Relaxed crystal structures

V3Co3Ga2 (Pn-3m), relaxed in r2SCAN:
{"group": "Pn-3m", "origin": 2, "cell": {"a": 5.777}, "sites": [["V", "2a", 0.25, 0.25, 0.25], ["V", "4b", 0, 0, 0], ["Co", "6d", 0.25, 0.75, 0.75], ["Ga", "4c", 0.5, 0.5, 0.5]]}

V3Co3Ga2 (R3m), relaxed in r2SCAN:
{"group": "R3m", "cell": {"a": 4.107, "c": 20.147}, "sites": [["Ga", "3a", 0, 0, 0], ["Co", "3a", 0, 0, 0.1207], ["V", "3a", 0, 0, 0.2418], ["Co", "3a", 0, 0, 0.3681], ["Ga", "3a", 0, 0, 0.4914], ["V", "3a", 0, 0, 0.6191], ["V", "3a", 0, 0, 0.7453], ["Co", "3a", 0, 0, 0.8742]]}

V3Co3Ga2 (Pn-3m), relaxed in PBEsol:
{"group": "Pn-3m", "origin": 2, "cell": {"a": 5.732}, "sites": [["V", "2a", 0.25, 0.25, 0.25], ["V", "4b", 0, 0, 0], ["Co", "6d", 0.25, 0.75, 0.75], ["Ga", "4c", 0.5, 0.5, 0.5]]}

YV2Ga4 (I4/mmm), relaxed in r2SCAN:
{"group": "I4/mmm", "cell": {"a": 6.612, "c": 5.31}, "sites": [["Y", "2a", 0, 0, 0], ["V", "4d", 0, 0.5, 0.25], ["Ga", "8h", 0.3043, 0.3043, 0]]}

VTcGa (I4mm), relaxed in r2SCAN:
{"group": "I4mm", "cell": {"a": 3.126, "c": 8.573}, "sites": [["V", "2a", 0, 0, 0], ["Tc", "2a", 0, 0, 0.3521], ["Ga", "2a", 0, 0, 0.6765]]}

VTcGa (P4/mmm), relaxed in r2SCAN:
{"group": "P4/mmm", "cell": {"a": 3.064, "c": 9.049}, "sites": [["V", "1a", 0, 0, 0], ["Tc", "2h", 0.5, 0.5, 0.1601], ["Ga", "2g", 0, 0, 0.3203], ["V", "1d", 0.5, 0.5, 0.5]]}

NbVGaC (P-3m1), relaxed in r2SCAN:
{"group": "P-3m1", "cell": {"a": 3.048, "c": 13.109}, "sites": [["Nb", "2d", "1/3", "2/3", 0.0963], ["V", "2d", "1/3", "2/3", 0.4212], ["Ga", "2d", "1/3", "2/3", 0.7351], ["C", "1a", 0, 0, 0], ["C", "1b", 0, 0, 0.5]]}

V2CrCo3Ga2 (Pn-3m), relaxed in r2SCAN:
{"group": "Pn-3m", "origin": 2, "cell": {"a": 5.756}, "sites": [["V", "4b", 0, 0, 0], ["Cr", "2a", 0.25, 0.25, 0.25], ["Co", "6d", 0.25, 0.75, 0.75], ["Ga", "4c", 0.5, 0.5, 0.5]]}
